Relaxed surfaces of Ca3Pt2P3 (Cmcm)

Miller indices refer to the conventional cell with roughly a = 4.2 Å, b = 10.6 Å, c = 14.9 Å. A slab's termination, or an adsorbate's site, needn't be the most stable one. Unless it was free, the lattice is the bulk crystal's, which may come from another functional.

A (010) slab (12 Ca, 12 P and 8 Pt atoms), relaxed in RPBE:
32
Lattice="4.2025 0 0 0 15.0776 0 0 0 24.4794" pbc="T T F"
Ca 0 11.308 7.531
P 0 8.257 7.76
P 0 14.36 7.76
Pt 2.101 9.219 8.272
Pt 2.101 13.398 8.272
Ca 2.101 1.482 8.547
Ca 2.101 6.056 8.547
P 0 3.769 9.38
P 2.101 11.308 9.61
Ca 0 8.994 10.587
Ca 0 13.623 10.587
Pt 0 1.717 10.83
Pt 0 5.821 10.83
P 2.101 0.863 11.533
P 2.101 6.676 11.533
Ca 2.101 3.769 11.587
P 2.101 8.402 12.946
Ca 2.101 11.308 12.892
P 2.101 14.215 12.946
Pt 0 9.256 13.649
Pt 0 13.36 13.649
Ca 0 1.455 13.893
Ca 0 6.084 13.893
P 2.101 3.769 14.869
P 0 11.308 15.099
Ca 2.101 9.021 15.932
Ca 2.101 13.595 15.932
Pt 2.101 1.68 16.207
Pt 2.101 5.859 16.207
P 0 0.718 16.719
P 0 6.821 16.719
Ca 0 3.769 16.948

A (010) slab with O added as an adsorbate (24 Ca, 1 O, 24 P and 16 Pt atoms), relaxed in RPBE with the first 32 atoms held:
65
Lattice="8.4051 0 0 0 15.0776 0 0 0 24.4794" pbc="T T F"
Ca 0 11.308 6.281
Ca 4.203 11.308 6.281
P 0 8.257 6.51
P 4.203 8.257 6.51
P 0 14.36 6.51
P 4.203 14.36 6.51
Pt 2.101 9.219 7.022
Pt 6.304 9.219 7.022
Pt 2.101 13.398 7.022
Pt 6.304 13.398 7.022
Ca 2.101 1.482 7.297
Ca 6.304 1.482 7.297
Ca 2.101 6.056 7.297
Ca 6.304 6.056 7.297
P 0 3.769 8.13
P 4.203 3.769 8.13
P 2.101 11.308 8.36
P 6.304 11.308 8.36
Ca 0 8.994 9.337
Ca 4.203 8.994 9.337
Ca 0 13.623 9.337
Ca 4.203 13.623 9.337
Pt 0 1.717 9.58
Pt 4.203 1.717 9.58
Pt 0 5.821 9.58
Pt 4.203 5.821 9.58
P 2.101 0.863 10.283
P 6.304 0.863 10.283
Ca 2.101 3.769 10.337
Ca 6.304 3.769 10.337
P 2.101 6.676 10.283
P 6.304 6.676 10.283
Ca 2.119 11.3 11.597
Ca 6.286 11.3 11.597
P 2.099 8.381 11.728
P 6.306 8.381 11.728
P 2.102 14.212 11.674
P 6.303 14.212 11.674
Pt 0 9.287 12.397
Pt 4.203 9.284 12.445
Pt 0 13.335 12.381
Pt 4.203 13.336 12.411
Ca 0 1.436 12.64
Ca 4.203 1.431 12.64
Ca 0 6.047 12.654
Ca 4.203 6.102 12.669
P 2.083 3.725 13.602
P 6.322 3.725 13.602
P 0 11.33 13.775
P 4.203 11.314 13.83
Ca 2.092 13.615 14.684
Ca 6.313 13.615 14.684
Ca 2.028 8.945 14.802
Ca 6.377 8.945 14.802
Pt 2.053 5.796 14.926
Pt 6.352 5.796 14.926
Pt 2.106 1.661 14.954
Pt 6.299 1.661 14.954
P 0 0.643 15.459
P 4.203 0.684 15.483
P 4.203 6.856 15.506
Ca 0 3.662 15.75
Ca 4.203 3.753 15.695
P 0 6.633 15.724
O 0 8.275 15.801

A (010) slab with O added as an adsorbate (24 Ca, 1 O, 24 P and 16 Pt atoms), relaxed in RPBE with the first 32 atoms held:
65
Lattice="8.4051 0 0 0 15.0776 0 0 0 24.4794" pbc="T T F"
Ca 0 11.308 6.281
Ca 4.203 11.308 6.281
P 0 8.257 6.51
P 4.203 8.257 6.51
P 0 14.36 6.51
P 4.203 14.36 6.51
Pt 2.101 9.219 7.022
Pt 6.304 9.219 7.022
Pt 2.101 13.398 7.022
Pt 6.304 13.398 7.022
Ca 2.101 1.482 7.297
Ca 6.304 1.482 7.297
Ca 2.101 6.056 7.297
Ca 6.304 6.056 7.297
P 0 3.769 8.13
P 4.203 3.769 8.13
P 2.101 11.308 8.36
P 6.304 11.308 8.36
Ca 0 8.994 9.337
Ca 4.203 8.994 9.337
Ca 0 13.623 9.337
Ca 4.203 13.623 9.337
Pt 0 1.717 9.58
Pt 4.203 1.717 9.58
Pt 0 5.821 9.58
Pt 4.203 5.821 9.58
P 2.101 0.863 10.283
P 6.304 0.863 10.283
Ca 2.101 3.769 10.337
Ca 6.304 3.769 10.337
P 2.101 6.676 10.283
P 6.304 6.676 10.283
Ca 2.212 11.308 11.573
Ca 6.193 11.308 11.573
P 2.084 8.401 11.699
P 6.321 8.401 11.699
P 2.084 14.216 11.699
P 6.321 14.216 11.699
Pt 4.203 9.202 12.402
Pt 4.203 13.414 12.402
Pt 0 9.322 12.457
Pt 0 13.294 12.457
Ca 0 1.462 12.648
Ca 4.203 1.461 12.65
Ca 0 6.077 12.648
Ca 4.203 6.077 12.65
P 2.102 3.769 13.633
P 6.303 3.769 13.633
P 0 11.308 13.614
P 4.203 11.308 13.877
Ca 2.108 8.989 14.744
Ca 6.298 8.989 14.744
Ca 2.108 13.627 14.744
Ca 6.298 13.627 14.744
Pt 2.102 1.69 14.951
Pt 6.303 1.69 14.951
Pt 2.102 5.849 14.951
Pt 6.303 5.849 14.951
O 0 11.308 15.216
P 0 0.68 15.466
P 4.203 0.668 15.467
P 0 6.858 15.466
P 4.203 6.871 15.467
Ca 0 3.769 15.708
Ca 4.203 3.769 15.709

A (010) slab with CO added as an adsorbate (1 C, 24 Ca, 1 O, 24 P and 16 Pt atoms), relaxed in RPBE with the first 32 atoms held:
66
Lattice="8.4051 0 0 0 15.0776 0 0 0 24.4794" pbc="T T F"
Ca 0 11.308 6.281
Ca 4.203 11.308 6.281
P 0 8.257 6.51
P 4.203 8.257 6.51
P 0 14.36 6.51
P 4.203 14.36 6.51
Pt 2.101 9.219 7.022
Pt 6.304 9.219 7.022
Pt 2.101 13.398 7.022
Pt 6.304 13.398 7.022
Ca 2.101 1.482 7.297
Ca 6.304 1.482 7.297
Ca 2.101 6.056 7.297
Ca 6.304 6.056 7.297
P 0 3.769 8.13
P 4.203 3.769 8.13
P 2.101 11.308 8.36
P 6.304 11.308 8.36
Ca 0 8.994 9.337
Ca 4.203 8.994 9.337
Ca 0 13.623 9.337
Ca 4.203 13.623 9.337
Pt 0 1.717 9.58
Pt 4.203 1.717 9.58
Pt 0 5.821 9.58
Pt 4.203 5.821 9.58
P 2.101 0.863 10.283
P 6.304 0.863 10.283
Ca 2.101 3.769 10.337
Ca 6.304 3.769 10.337
P 2.101 6.676 10.283
P 6.304 6.676 10.283
Ca 2.118 11.308 11.58
Ca 6.314 11.315 11.583
P 2.107 8.413 11.67
P 6.312 8.409 11.664
P 2.094 14.217 11.716
P 6.335 14.234 11.714
Pt 0.004 9.283 12.379
Pt 4.212 9.252 12.385
Pt 4.226 13.34 12.362
Pt 0.012 13.356 12.465
Ca 0.019 6.107 12.621
Ca 4.186 6.099 12.642
Ca 4.058 1.448 12.654
Ca 8.375 1.466 12.772
P 6.292 3.87 13.599
P 2.043 3.72 13.662
P 0.009 11.298 13.816
P 4.246 11.273 13.805
Ca 2.091 9.034 14.664
Ca 6.323 9.062 14.668
Ca 2.313 13.332 14.711
Ca 6.215 13.589 14.671
Pt 6.113 1.818 14.877
Pt 2.104 5.9 14.94
Pt 6.273 5.918 14.928
Pt 1.973 1.545 15.153
P 4.177 0.563 15.444
P 8.386 6.953 15.399
P 4.186 6.846 15.494
Ca 4.106 3.77 15.705
Ca 8.384 4.039 15.737
P 8.068 1.338 16.103
C 0.91 0.096 16.176
O 1.082 13.994 16.558

A (010) slab with CO added as an adsorbate (1 C, 24 Ca, 1 O, 24 P and 16 Pt atoms), relaxed in RPBE with the first 32 atoms held:
66
Lattice="8.4051 0 0 0 15.0776 0 0 0 24.4794" pbc="T T F"
Ca 0 11.308 6.281
Ca 4.203 11.308 6.281
P 0 8.257 6.51
P 4.203 8.257 6.51
P 0 14.36 6.51
P 4.203 14.36 6.51
Pt 2.101 9.219 7.022
Pt 6.304 9.219 7.022
Pt 2.101 13.398 7.022
Pt 6.304 13.398 7.022
Ca 2.101 1.482 7.297
Ca 6.304 1.482 7.297
Ca 2.101 6.056 7.297
Ca 6.304 6.056 7.297
P 0 3.769 8.13
P 4.203 3.769 8.13
P 2.101 11.308 8.36
P 6.304 11.308 8.36
Ca 0 8.994 9.337
Ca 4.203 8.994 9.337
Ca 0 13.623 9.337
Ca 4.203 13.623 9.337
Pt 0 1.717 9.58
Pt 4.203 1.717 9.58
Pt 0 5.821 9.58
Pt 4.203 5.821 9.58
P 2.101 0.863 10.283
P 6.304 0.863 10.283
Ca 2.101 3.769 10.337
Ca 6.304 3.769 10.337
P 2.101 6.676 10.283
P 6.304 6.676 10.283
Ca 2.102 11.3 11.602
Ca 6.303 11.313 11.604
P 6.305 8.419 11.666
P 2.102 14.227 11.685
P 6.305 14.221 11.685
P 2.101 8.36 11.759
Pt 0.002 9.277 12.426
Pt 4.201 9.277 12.428
Pt 0.003 13.357 12.413
Pt 4.2 13.357 12.413
Ca 0.026 1.488 12.629
Ca 4.182 1.488 12.63
Ca 0.058 6.078 12.681
Ca 4.142 6.082 12.68
P 2.104 3.563 13.368
P 6.31 3.906 13.685
P 0.004 11.334 13.82
P 4.198 11.335 13.82
Ca 2.102 9.099 14.742
Ca 6.307 9.104 14.737
Ca 2.101 13.63 14.687
Ca 6.304 13.746 14.696
Pt 6.308 1.855 14.941
Pt 2.104 1.632 14.959
Pt 6.301 5.962 15.012
P 4.236 7.07 15.422
P 8.376 7.065 15.427
P 4.244 0.786 15.469
P 8.369 0.785 15.468
Ca 0.169 3.917 15.638
Ca 4.037 3.917 15.635
Pt 2.098 6.241 16.18
C 2.135 5.245 17.785
O 2.142 4.963 18.928

A (010) slab (24 Ca, 24 P and 16 Pt atoms), relaxed in RPBE with the first 32 atoms held:
64
Lattice="8.4051 0 0 0 15.0776 0 0 0 24.4794" pbc="T T F"
Ca 0 11.308 6.281
Ca 4.203 11.308 6.281
P 0 8.257 6.51
P 4.203 8.257 6.51
P 0 14.36 6.51
P 4.203 14.36 6.51
Pt 2.101 9.219 7.022
Pt 6.304 9.219 7.022
Pt 2.101 13.398 7.022
Pt 6.304 13.398 7.022
Ca 2.101 1.482 7.297
Ca 6.304 1.482 7.297
Ca 2.101 6.056 7.297
Ca 6.304 6.056 7.297
P 0 3.769 8.13
P 4.203 3.769 8.13
P 2.101 11.308 8.36
P 6.304 11.308 8.36
Ca 0 8.994 9.337
Ca 4.203 8.994 9.337
Ca 0 13.623 9.337
Ca 4.203 13.623 9.337
Pt 0 1.717 9.58
Pt 4.203 1.717 9.58
Pt 0 5.821 9.58
Pt 4.203 5.821 9.58
P 2.101 0.863 10.283
P 6.304 0.863 10.283
Ca 2.101 3.769 10.337
Ca 6.304 3.769 10.337
P 2.101 6.676 10.283
P 6.304 6.676 10.283
Ca 2.101 11.316 11.584
Ca 6.304 11.311 11.619
P 2.101 8.404 11.71
P 6.304 8.38 11.71
P 2.101 14.223 11.678
P 6.304 14.218 11.683
Pt 4.209 9.28 12.411
Pt 8.399 9.28 12.411
Pt 0.002 13.359 12.408
Pt 4.201 13.359 12.408
Ca 0.011 1.473 12.628
Ca 4.191 1.473 12.628
Ca 0.127 6.097 12.707
Ca 4.075 6.097 12.707
P 2.101 3.525 13.366
P 6.304 3.83 13.602
P 0.009 11.335 13.827
P 4.194 11.335 13.827
Ca 6.304 9.046 14.722
Ca 2.101 9.239 14.696
Ca 2.101 13.624 14.68
Ca 6.304 13.729 14.695
Pt 6.304 1.824 14.927
Pt 6.304 5.877 14.935
Pt 2.101 1.62 14.971
P 4.237 0.756 15.483
P 8.37 0.756 15.483
Pt 2.101 6.407 15.537
P 4.315 6.952 15.536
P 8.293 6.952 15.536
Ca 0.162 3.9 15.575
Ca 4.041 3.9 15.575

A (010) slab (24 Ca, 24 P and 16 Pt atoms), relaxed in RPBE with the first 32 atoms held:
64
Lattice="8.4051 0 0 0 15.0776 0 0 0 24.4794" pbc="T T F"
Ca 0 11.308 6.281
Ca 4.203 11.308 6.281
P 0 8.257 6.51
P 4.203 8.257 6.51
P 0 14.36 6.51
P 4.203 14.36 6.51
Pt 2.101 9.219 7.022
Pt 6.304 9.219 7.022
Pt 2.101 13.398 7.022
Pt 6.304 13.398 7.022
Ca 2.101 1.482 7.297
Ca 6.304 1.482 7.297
Ca 2.101 6.056 7.297
Ca 6.304 6.056 7.297
P 0 3.769 8.13
P 4.203 3.769 8.13
P 2.101 11.308 8.36
P 6.304 11.308 8.36
Ca 0 8.994 9.337
Ca 4.203 8.994 9.337
Ca 0 13.623 9.337
Ca 4.203 13.623 9.337
Pt 0 1.717 9.58
Pt 4.203 1.717 9.58
Pt 0 5.821 9.58
Pt 4.203 5.821 9.58
P 2.101 0.863 10.283
P 6.304 0.863 10.283
Ca 2.101 3.769 10.337
Ca 6.304 3.769 10.337
P 2.101 6.676 10.283
P 6.304 6.676 10.283
Ca 2.101 11.308 11.602
Ca 6.303 11.308 11.602
P 2.101 8.402 11.686
P 6.304 8.402 11.686
P 2.101 14.214 11.686
P 6.303 14.214 11.686
Pt 0 9.28 12.415
Pt 4.202 9.279 12.415
Pt 0 13.336 12.415
Pt 4.202 13.336 12.415
Ca 0 1.447 12.651
Ca 4.202 1.447 12.651
Ca 0 6.092 12.65
Ca 4.202 6.09 12.651
P 2.102 3.77 13.628
P 6.304 3.77 13.628
P -0.001 11.308 13.824
P 4.202 11.307 13.824
Ca 2.101 8.964 14.702
Ca 6.303 8.963 14.702
Ca 2.1 13.655 14.703
Ca 6.305 13.654 14.702
Pt 2.102 1.697 14.95
Pt 6.304 1.698 14.949
Pt 2.102 5.843 14.95
Pt 6.304 5.843 14.95
P 0 0.685 15.477
P 4.203 0.683 15.478
P 0 6.856 15.477
P 4.203 6.856 15.478
Ca 0.001 3.77 15.711
Ca 4.203 3.771 15.712

A (010) slab with H added as an adsorbate (24 Ca, 1 H, 24 P and 16 Pt atoms), relaxed in RPBE with the first 32 atoms held:
65
Lattice="8.4051 0 0 0 15.0776 0 0 0 24.4794" pbc="T T F"
Ca 0 11.308 6.281
Ca 4.203 11.308 6.281
P 0 8.257 6.51
P 4.203 8.257 6.51
P 0 14.36 6.51
P 4.203 14.36 6.51
Pt 2.101 9.219 7.022
Pt 6.304 9.219 7.022
Pt 2.101 13.398 7.022
Pt 6.304 13.398 7.022
Ca 2.101 1.482 7.297
Ca 6.304 1.482 7.297
Ca 2.101 6.056 7.297
Ca 6.304 6.056 7.297
P 0 3.769 8.13
P 4.203 3.769 8.13
P 2.101 11.308 8.36
P 6.304 11.308 8.36
Ca 0 8.994 9.337
Ca 4.203 8.994 9.337
Ca 0 13.623 9.337
Ca 4.203 13.623 9.337
Pt 0 1.717 9.58
Pt 4.203 1.717 9.58
Pt 0 5.821 9.58
Pt 4.203 5.821 9.58
P 2.101 0.863 10.283
P 6.304 0.863 10.283
Ca 2.101 3.769 10.337
Ca 6.304 3.769 10.337
P 2.101 6.676 10.283
P 6.304 6.676 10.283
Ca 2.104 11.314 11.605
Ca 6.301 11.314 11.605
P 2.093 8.401 11.709
P 6.313 8.401 11.709
P 2.101 14.214 11.686
P 6.304 14.214 11.686
Pt 0 9.287 12.436
Pt 4.203 9.303 12.403
Pt 0 13.337 12.416
Pt 4.203 13.348 12.421
Ca 0 1.444 12.64
Ca 4.203 1.455 12.645
Ca 4.203 6.112 12.627
Ca 0 6.077 12.667
P 2.086 3.793 13.615
P 6.319 3.793 13.615
P 0 11.315 13.835
P 4.203 11.323 13.833
Ca 2.146 9.015 14.696
Ca 6.259 9.015 14.696
Ca 2.095 13.673 14.7
Ca 6.31 13.673 14.7
Pt 2.107 1.721 14.942
Pt 6.298 1.721 14.942
Pt 2.108 5.879 14.945
Pt 6.297 5.879 14.945
P 0 0.692 15.459
P 4.203 0.719 15.475
P 4.203 6.877 15.491
P 0 6.922 15.617
Ca 0 3.76 15.666
Ca 4.203 3.804 15.671
H 0 6.767 17.049

A (010) slab with H added as an adsorbate (24 Ca, 1 H, 24 P and 16 Pt atoms), relaxed in RPBE with the first 32 atoms held:
65
Lattice="8.4051 0 0 0 15.0776 0 0 0 24.4794" pbc="T T F"
Ca 0 11.308 6.281
Ca 4.203 11.308 6.281
P 0 8.257 6.51
P 4.203 8.257 6.51
P 0 14.36 6.51
P 4.203 14.36 6.51
Pt 2.101 9.219 7.022
Pt 6.304 9.219 7.022
Pt 2.101 13.398 7.022
Pt 6.304 13.398 7.022
Ca 2.101 1.482 7.297
Ca 6.304 1.482 7.297
Ca 2.101 6.056 7.297
Ca 6.304 6.056 7.297
P 0 3.769 8.13
P 4.203 3.769 8.13
P 2.101 11.308 8.36
P 6.304 11.308 8.36
Ca 0 8.994 9.337
Ca 4.203 8.994 9.337
Ca 0 13.623 9.337
Ca 4.203 13.623 9.337
Pt 0 1.717 9.58
Pt 4.203 1.717 9.58
Pt 0 5.821 9.58
Pt 4.203 5.821 9.58
P 2.101 0.863 10.283
P 6.304 0.863 10.283
Ca 2.101 3.769 10.337
Ca 6.304 3.769 10.337
P 2.101 6.676 10.283
P 6.304 6.676 10.283
Ca 2.101 11.312 11.605
Ca 6.304 11.312 11.605
P 2.096 8.409 11.687
P 6.309 8.409 11.687
P 2.101 14.214 11.687
P 6.304 14.214 11.687
Pt 0 9.276 12.45
Pt 4.203 9.286 12.402
Pt 0 13.335 12.415
Pt 4.203 13.35 12.418
Ca 0 1.432 12.644
Ca 0 6.054 12.644
Ca 4.203 6.105 12.638
Ca 4.203 1.453 12.654
P 2.099 3.787 13.639
P 6.306 3.787 13.639
P 0 11.319 13.842
P 4.203 11.322 13.833
H 0 7.939 14.336
Ca 2.199 9.041 14.703
Ca 6.206 9.041 14.703
Ca 2.097 13.669 14.699
Ca 6.309 13.669 14.699
Pt 2.102 5.879 14.94
Pt 6.303 5.879 14.94
Pt 2.104 1.713 14.953
Pt 6.301 1.713 14.953
P 0 0.69 15.466
P 4.203 0.708 15.481
P 0 6.949 15.501
P 4.203 6.884 15.479
Ca 0 3.752 15.661
Ca 4.203 3.786 15.699

A (010) slab with O2H added as an adsorbate (24 Ca, 1 H, 2 O, 24 P and 16 Pt atoms), relaxed in RPBE with the first 32 atoms held:
67
Lattice="8.4051 0 0 0 15.0776 0 0 0 24.4794" pbc="T T F"
Ca 0 11.308 6.281
Ca 4.203 11.308 6.281
P 0 8.257 6.51
P 4.203 8.257 6.51
P 0 14.36 6.51
P 4.203 14.36 6.51
Pt 2.101 9.219 7.022
Pt 6.304 9.219 7.022
Pt 2.101 13.398 7.022
Pt 6.304 13.398 7.022
Ca 2.101 1.482 7.297
Ca 6.304 1.482 7.297
Ca 2.101 6.056 7.297
Ca 6.304 6.056 7.297
P 0 3.769 8.13
P 4.203 3.769 8.13
P 2.101 11.308 8.36
P 6.304 11.308 8.36
Ca 0 8.994 9.337
Ca 4.203 8.994 9.337
Ca 0 13.623 9.337
Ca 4.203 13.623 9.337
Pt 0 1.717 9.58
Pt 4.203 1.717 9.58
Pt 0 5.821 9.58
Pt 4.203 5.821 9.58
P 2.101 0.863 10.283
P 6.304 0.863 10.283
Ca 2.101 3.769 10.337
Ca 6.304 3.769 10.337
P 2.101 6.676 10.283
P 6.304 6.676 10.283
Ca 6.298 11.305 11.436
Ca 2.107 11.302 11.621
P 2.1 8.378 11.734
P 6.302 8.412 11.671
P 2.1 14.232 11.714
P 6.304 14.199 11.658
Pt 0.022 9.281 12.412
Pt 4.177 9.271 12.424
Pt 0.023 13.33 12.395
Pt 4.177 13.347 12.401
Ca 0.01 1.428 12.649
Ca 4.194 1.436 12.648
Ca 4.192 6.094 12.65
Ca 0.016 6.099 12.655
P 2.102 3.746 13.64
P 6.307 3.745 13.627
P 4.46 11.32 13.709
P 8.159 11.31 13.709
Ca 6.315 8.965 14.685
Ca 6.315 13.602 14.686
Pt 6.302 1.677 14.94
Pt 6.31 5.805 14.946
Ca 2.066 13.369 14.909
Pt 2.103 1.635 14.962
Pt 2.106 5.844 14.972
Ca 2.074 9.208 15.021
P 4.207 0.651 15.468
P 8.4 0.66 15.471
P 4.216 6.795 15.48
P 8.403 6.816 15.489
Ca 0.018 3.738 15.722
Ca 4.19 3.733 15.722
H 3.873 11.051 15.934
O 1.932 11.277 15.961
O 3.196 10.749 16.61

A (010) slab with O2H added as an adsorbate (24 Ca, 1 H, 2 O, 24 P and 16 Pt atoms), relaxed in RPBE with the first 32 atoms held:
67
Lattice="8.4051 0 0 0 15.0776 0 0 0 24.4794" pbc="T T F"
Ca 0 11.308 6.281
Ca 4.203 11.308 6.281
P 0 8.257 6.51
P 4.203 8.257 6.51
P 0 14.36 6.51
P 4.203 14.36 6.51
Pt 2.101 9.219 7.022
Pt 6.304 9.219 7.022
Pt 2.101 13.398 7.022
Pt 6.304 13.398 7.022
Ca 2.101 1.482 7.297
Ca 6.304 1.482 7.297
Ca 2.101 6.056 7.297
Ca 6.304 6.056 7.297
P 0 3.769 8.13
P 4.203 3.769 8.13
P 2.101 11.308 8.36
P 6.304 11.308 8.36
Ca 0 8.994 9.337
Ca 4.203 8.994 9.337
Ca 0 13.623 9.337
Ca 4.203 13.623 9.337
Pt 0 1.717 9.58
Pt 4.203 1.717 9.58
Pt 0 5.821 9.58
Pt 4.203 5.821 9.58
P 2.101 0.863 10.283
P 6.304 0.863 10.283
Ca 2.101 3.769 10.337
Ca 6.304 3.769 10.337
P 2.101 6.676 10.283
P 6.304 6.676 10.283
Ca 6.304 11.313 11.517
Ca 2.101 11.314 11.616
P 2.102 8.384 11.706
P 6.304 8.406 11.671
P 2.101 14.24 11.725
P 6.305 14.221 11.688
Pt 0.012 9.274 12.392
Pt 4.191 9.274 12.392
Pt 0.012 13.346 12.41
Pt 4.192 13.347 12.409
Ca 0.009 6.104 12.65
Ca 4.194 6.104 12.649
Ca 0.015 1.443 12.652
Ca 4.188 1.444 12.652
P 2.102 3.785 13.634
P 6.305 3.791 13.625
P 4.309 11.306 13.741
P 8.299 11.304 13.742
Ca 6.303 9.024 14.693
Ca 6.305 13.628 14.706
Pt 6.305 1.729 14.946
Pt 6.305 5.86 14.94
Ca 2.102 9.161 14.879
Pt 2.102 1.696 14.972
Pt 2.102 5.888 14.955
Ca 2.102 13.408 15.01
P 4.212 0.74 15.483
P 8.398 0.739 15.484
P 4.208 6.874 15.472
P 8.401 6.876 15.473
Ca 0.013 3.8 15.72
Ca 4.191 3.8 15.72
O 2.088 12.063 16.731
O 2.146 10.588 16.804
H 2.033 10.45 17.759

A (010) slab with S added as an adsorbate (24 Ca, 24 P, 16 Pt and 1 S atoms), relaxed in RPBE with the first 32 atoms held:
65
Lattice="8.4051 0 0 0 15.0776 0 0 0 24.4794" pbc="T T F"
Ca 0 11.308 6.281
Ca 4.203 11.308 6.281
P 0 8.257 6.51
P 4.203 8.257 6.51
P 0 14.36 6.51
P 4.203 14.36 6.51
Pt 2.101 9.219 7.022
Pt 6.304 9.219 7.022
Pt 2.101 13.398 7.022
Pt 6.304 13.398 7.022
Ca 2.101 1.482 7.297
Ca 6.304 1.482 7.297
Ca 2.101 6.056 7.297
Ca 6.304 6.056 7.297
P 0 3.769 8.13
P 4.203 3.769 8.13
P 2.101 11.308 8.36
P 6.304 11.308 8.36
Ca 0 8.994 9.337
Ca 4.203 8.994 9.337
Ca 0 13.623 9.337
Ca 4.203 13.623 9.337
Pt 0 1.717 9.58
Pt 4.203 1.717 9.58
Pt 0 5.821 9.58
Pt 4.203 5.821 9.58
P 2.101 0.863 10.283
P 6.304 0.863 10.283
Ca 2.101 3.769 10.337
Ca 6.304 3.769 10.337
P 2.101 6.676 10.283
P 6.304 6.676 10.283
Ca 2.195 11.308 11.559
Ca 6.23 11.308 11.564
P 2.108 8.391 11.702
P 6.309 8.392 11.702
P 2.108 14.225 11.702
P 6.309 14.225 11.702
Pt 4.208 9.237 12.435
Pt 0.007 9.259 12.411
Pt 0.007 13.358 12.411
Pt 4.208 13.38 12.435
Ca 0.001 1.475 12.648
Ca 0.001 6.064 12.648
Ca 4.204 1.455 12.654
Ca 4.204 6.084 12.654
P 0.009 11.308 13.546
P 2.106 3.769 13.637
P 6.304 3.769 13.637
P 4.218 11.308 13.836
Ca 2.058 9.044 14.8
Ca 6.349 9.032 14.791
Ca 2.058 13.572 14.8
Ca 6.349 13.585 14.791
Pt 2.111 1.685 14.951
Pt 6.298 1.689 14.952
Pt 6.298 5.849 14.952
Pt 2.111 5.853 14.951
P 0.002 0.697 15.457
P 4.205 0.657 15.467
P 0.002 6.842 15.457
P 4.205 6.882 15.467
Ca 0.004 3.769 15.712
Ca 4.202 3.769 15.713
S 0.02 11.308 15.726
